Relaxed structures: CoAl(110) on HfC(001) (rock salt structure)

The metal film is strained to fit the substrate, and the learned potential PET-MAD placed it. DFT then relaxed the substrate's upper half and the film's two nearest planes, with the rest of the film rigid.

The substrate's slab alone (24 C and 24 Hf atoms), relaxed in r2SCAN+rVV10:
48
Lattice="3.2741 3.2741 0 -9.8222 9.8222 0 0 0 26.3593" pbc="T T F"
C -1.637 1.637 5.5
C 1.637 1.636 5.5
C -1.637 4.911 5.5
C -8.185 8.185 5.5
C -4.911 8.185 5.5
C -1.637 8.185 5.5
Hf 0 0 5.581
Hf -3.274 3.274 5.581
Hf 0 3.274 5.581
Hf -6.548 6.548 5.581
Hf -3.274 6.548 5.581
Hf -6.548 9.822 5.581
C 0 0 7.819
Hf -1.637 1.637 7.819
Hf 1.637 1.637 7.819
C -3.274 3.274 7.819
C 0 3.274 7.819
Hf -4.911 4.911 7.819
Hf -1.637 4.911 7.819
C -6.548 6.548 7.819
C -3.274 6.548 7.819
Hf -8.185 8.185 7.819
Hf -4.911 8.185 7.819
C -6.548 9.822 7.819
Hf 0 0 10.101
C -1.637 1.637 10.131
C 1.637 1.637 10.131
Hf -3.274 3.274 10.101
Hf 0 3.274 10.101
C -4.911 4.911 10.131
C -1.637 4.911 10.131
Hf -6.548 6.548 10.101
Hf -3.274 6.548 10.101
C -8.185 8.185 10.131
C -4.911 8.185 10.131
Hf -6.548 9.822 10.101
Hf -1.637 1.637 12.354
Hf 1.637 1.637 12.354
C -3.274 3.274 12.432
C 0 3.274 12.432
C 3.274 3.274 12.432
Hf -4.911 4.911 12.354
Hf -1.637 4.911 12.354
C -6.549 6.548 12.432
C -3.275 6.548 12.432
Hf -8.185 8.185 12.354
Hf -4.911 8.185 12.354
C -6.549 9.822 12.432

The strained film alone (24 Al and 24 Co atoms), relaxed in r2SCAN+rVV10:
48
Lattice="3.2741 3.2741 0 -9.8222 9.8222 0 0 0 26.3593" pbc="T T F"
Al 2.015 2.136 14.612
Al -0.714 2.682 14.612
Al -0.168 6.502 14.612
Al -2.896 7.047 14.612
Al -5.625 7.593 14.612
Al -5.079 11.413 14.612
Co 0.378 0.498 14.809
Co 0.923 4.318 14.809
Co -1.805 4.863 14.809
Co -4.533 5.409 14.809
Co -3.988 9.229 14.809
Co -6.716 9.774 14.809
Al 2.285 4.042 16.719
Al -0.443 4.587 16.719
Al -3.171 5.133 16.719
Al -2.626 8.953 16.719
Al -5.354 9.499 16.719
Al -8.082 10.044 16.719
Co 0.649 2.405 16.759
Co -2.079 2.95 16.759
Co -1.534 6.77 16.759
Co -4.262 7.316 16.759
Co -6.99 7.861 16.759
Co -6.445 11.681 16.759
Co 0.376 0.495 18.732
Al 2.014 2.132 18.732
Al -0.715 2.677 18.732
Co 0.922 4.314 18.732
Co -1.806 4.86 18.732
Co -4.535 5.406 18.732
Al -0.169 6.497 18.732
Al -2.898 7.043 18.732
Al -5.626 7.589 18.732
Co -3.989 9.226 18.732
Co -6.717 9.771 18.732
Al -5.08 11.408 18.732
Co 0.649 2.405 20.724
Co -2.079 2.95 20.724
Al 2.286 4.042 20.724
Al -0.442 4.587 20.724
Al -3.17 5.133 20.724
Co -1.533 6.77 20.724
Co -4.262 7.316 20.724
Co -6.99 7.861 20.724
Al -2.625 8.953 20.724
Al -5.353 9.498 20.724
Al -8.082 10.044 20.724
Co -6.445 11.681 20.724
